Relaxed structures: R-3m PdCoO2(0001) on P63/mcm Sc5Si3(10-10)

20 cells of PdCoO2(0001) on 3 of Sc5Si3(10-10), with [01-10] along [1-213]; the film is strained by +2.2% and −2.0% in the plane and +0.2% along its normal. The learned potential PET-MAD placed the film on the substrate, for up to three pairs of terminations. DFT then relaxed up to 6 Å on each side of the interface, with the rest of the substrate held and the rest of the film rigid, and the same atoms of each slab alone.

The interface (Co40O80Pd40Sc60Si36), relaxed in r2SCAN+rVV10:
256
Lattice="5.8256 7.8823 0 -11.6513 7.8823 0 0 0 38.4" pbc="T T F"
Sc -7.286 6.184 7.503
Sc -1.46 6.184 7.503
Sc 4.365 6.184 7.503
Sc -10.192 9.587 7.508
Sc -4.367 9.587 7.508
Sc 1.459 9.587 7.508
Si -10.202 6.909 7.61
Si -4.376 6.909 7.61
Si 1.449 6.909 7.61
Si -7.279 8.856 7.613
Si -1.453 8.856 7.613
Si 4.372 8.856 7.613
Sc -1.456 2.974 9.226
Sc -4.367 4.911 9.226
Sc 1.458 4.911 9.226
Sc -7.281 10.856 9.226
Sc -1.456 10.856 9.226
Sc -4.367 12.793 9.226
Sc -11.65 7.881 9.821
Sc -8.738 7.886 9.818
Sc -5.824 7.881 9.821
Sc -2.912 7.886 9.818
Sc 0.001 7.881 9.821
Sc 2.914 7.886 9.818
Si -7.281 5.477 10.15
Si -1.455 5.477 10.15
Si -7.281 13.359 10.15
Si 1.457 2.407 10.156
Si -4.368 10.289 10.156
Si 1.457 10.289 10.156
Si -1.454 1.555 11.681
Si -4.364 6.327 11.677
Si 1.461 6.327 11.677
Si -7.28 9.438 11.681
Si -1.454 9.438 11.681
Si -4.364 14.209 11.677
Sc -5.824 3.943 12.068
Sc -2.911 3.94 12.069
Sc 0.002 3.943 12.068
Sc -8.737 11.822 12.069
Sc -5.824 11.825 12.068
Sc -2.911 11.823 12.069
Sc -7.282 6.93 12.687
Sc -1.456 6.93 12.687
Sc 4.369 6.93 12.687
Sc -10.195 8.834 12.687
Sc -4.369 8.834 12.687
Sc 1.456 8.834 12.687
Sc -1.456 1.904 14.336
Si -4.369 3.111 14.336
Si 1.456 3.111 14.336
Si -1.456 4.772 14.336
Sc -4.369 5.978 14.336
Sc 1.456 5.978 14.336
Sc -7.282 9.786 14.336
Sc -1.456 9.786 14.336
Si -4.369 10.993 14.336
Si -7.282 12.654 14.336
Si -1.456 12.654 14.336
Sc -4.369 13.861 14.336
Sc -7.288 6.879 16.049
Sc -1.468 6.925 15.952
Sc -4.389 8.873 16.044
Sc 1.426 8.864 15.989
Sc 4.36 6.895 16.053
Sc -10.188 8.899 16.067
Sc -2.927 3.919 16.605
Sc 0.01 3.953 16.587
Sc -8.727 11.819 16.639
Sc -2.926 11.798 16.63
Sc -0.022 11.821 16.645
Sc -5.828 11.864 16.635
Si -4.348 6.336 16.937
Si 1.454 6.354 16.929
Si -7.247 9.409 16.947
Si -1.416 1.566 16.98
Si -1.483 9.407 16.951
Si -4.343 14.262 16.959
Si -1.435 5.534 18.38
Si 1.395 10.294 18.593
Si -7.335 5.493 18.702
Si -4.386 10.245 18.732
Sc 5.779 7.85 18.849
Sc 2.854 7.978 18.759
Sc -5.77 7.773 18.881
Sc -2.889 7.828 18.918
Sc -0.016 7.869 18.861
Sc -8.698 7.989 18.914
Si -7.266 13.412 18.886
Si 1.432 2.375 18.974
Sc 1.45 5.072 19.331
Sc -7.22 10.736 19.322
Sc -4.316 12.912 19.315
Sc -1.504 3.106 19.371
Sc -4.464 4.995 19.37
Sc -1.57 10.677 19.396
Pd -1.411 5.565 20.783
Pd 1.489 9.249 20.82
Pd 0.59 0.844 21.031
Pd -6.482 5.87 20.963
Pd 3.716 7.308 20.957
Pd -1.244 8.357 21.049
Pd -3.608 9.581 20.952
Pd 0.636 3.552 21.13
Pd 1.081 6.662 21.107
Pd -3.972 6.903 21.078
Pd -8.98 6.963 21.093
Pd -6.5 8.605 21.068
Pd -8.784 9.931 21.095
Pd -5.592 11.217 21.118
Pd -8.158 12.588 21.07
Pd -5.728 13.904 21.088
Pd -2.856 12.196 21.18
Pd -1.774 1.923 21.318
Pd -3.501 3.96 21.258
Pd -0.262 11.124 21.294
O 0.506 0.942 23.226
O 0.79 3.718 23.224
O 3.425 4.878 23.197
O -1.512 5.315 23.151
O -6.457 5.704 23.182
O 1.102 6.476 23.22
O -3.842 6.878 23.213
O -8.804 7.264 23.232
O 3.721 7.651 23.204
O -1.216 8.065 23.2
O -6.177 8.444 23.212
O 1.407 9.241 23.174
O -3.547 9.627 23.17
O -8.515 10.013 23.203
O -5.882 11.206 23.211
O -3.256 12.383 23.246
O -5.584 13.959 23.215
O -1.804 2.551 23.284
O -4.13 4.126 23.264
O -0.926 10.826 23.257
Co -0.171 2.415 24.203
Co 2.447 3.596 24.17
Co -2.491 4.017 24.193
Co 0.112 5.184 24.163
Co -4.828 5.587 24.178
Co 2.737 6.351 24.167
Co -2.201 6.761 24.153
Co -7.156 7.151 24.172
Co 5.358 7.534 24.176
Co 0.415 7.939 24.162
Co -4.535 8.332 24.163
Co -9.495 8.714 24.179
Co 3.026 9.108 24.182
Co -1.92 9.508 24.166
Co -6.871 9.9 24.166
Co 0.714 10.692 24.192
Co -4.242 11.081 24.171
Co -1.62 12.279 24.19
Co -6.581 12.655 24.168
Co -3.956 13.846 24.186
O -1.16 1.102 25.143
O 1.472 2.296 25.136
O -3.474 2.693 25.143
O -0.858 3.89 25.138
O -5.806 4.279 25.14
O 1.752 5.052 25.131
O -3.187 5.474 25.134
O -8.143 5.852 25.138
O 4.375 6.228 25.128
O -0.571 6.641 25.125
O -5.521 7.04 25.132
O -10.481 7.418 25.139
O 2.046 7.808 25.128
O -2.898 8.213 25.126
O -7.853 8.606 25.132
O -0.279 9.39 25.132
O -5.234 9.786 25.126
O -2.609 10.967 25.135
O -7.568 11.359 25.127
O -4.945 12.536 25.134
Pd -1.15 1.113 27.126
Pd 1.472 2.295 27.126
Pd -3.48 2.689 27.126
Pd -0.858 3.872 27.126
Pd -5.81 4.266 27.126
Pd 1.763 5.054 27.126
Pd -3.189 5.448 27.126
Pd -8.14 5.843 27.126
Pd 4.385 6.237 27.126
Pd -0.567 6.631 27.126
Pd -5.519 7.025 27.126
Pd -10.471 7.419 27.126
Pd 2.054 7.813 27.126
Pd -2.897 8.207 27.126
Pd -7.849 8.601 27.126
Pd -0.276 9.389 27.126
Pd -5.228 9.784 27.126
Pd -2.606 10.966 27.126
Pd -7.558 11.36 27.126
Pd -4.936 12.542 27.126
O -1.145 1.11 29.09
O 1.477 2.292 29.09
O -3.475 2.686 29.09
O -0.854 3.868 29.09
O -5.806 4.263 29.09
O 1.768 5.051 29.09
O -3.184 5.445 29.09
O -8.136 5.839 29.09
O 4.389 6.233 29.09
O -0.562 6.627 29.09
O -5.514 7.021 29.09
O -10.466 7.415 29.09
O 2.059 7.81 29.09
O -2.893 8.204 29.09
O -7.845 8.598 29.09
O -0.271 9.386 29.09
O -5.223 9.78 29.09
O -2.601 10.963 29.09
O -7.553 11.357 29.09
O -4.932 12.539 29.09
Co 0.491 0.993 30.075
Co -1.839 2.57 30.075
Co 0.783 3.752 30.075
Co -4.169 4.146 30.075
Co 3.404 4.934 30.075
Co -1.548 5.328 30.075
Co -6.5 5.722 30.075
Co 1.074 6.511 30.075
Co -3.878 6.905 30.075
Co -8.83 7.299 30.075
Co 3.695 7.693 30.075
Co -1.256 8.087 30.075
Co -6.208 8.481 30.075
Co 1.365 9.269 30.075
Co -3.587 9.664 30.075
Co -8.539 10.058 30.075
Co -0.965 10.846 30.075
Co -5.917 11.24 30.075
Co -3.295 12.422 30.075
Co -5.626 13.999 30.075
O -0.196 2.448 30.941
O 2.425 3.631 30.941
O -2.527 4.025 30.941
O 0.095 5.207 30.941
O -4.857 5.601 30.941
O 2.716 6.389 30.941
O -2.235 6.784 30.941
O -7.187 7.178 30.941
O 5.338 7.572 30.941
O 0.386 7.966 30.941
O -4.566 8.36 30.941
O -9.518 8.754 30.941
O 3.008 9.148 30.941
O -1.944 9.542 30.941
O -6.896 9.936 30.941
O 0.677 10.725 30.941
O -4.274 11.119 30.941
O -1.653 12.301 30.941
O -6.605 12.695 30.941
O -3.983 13.878 30.941
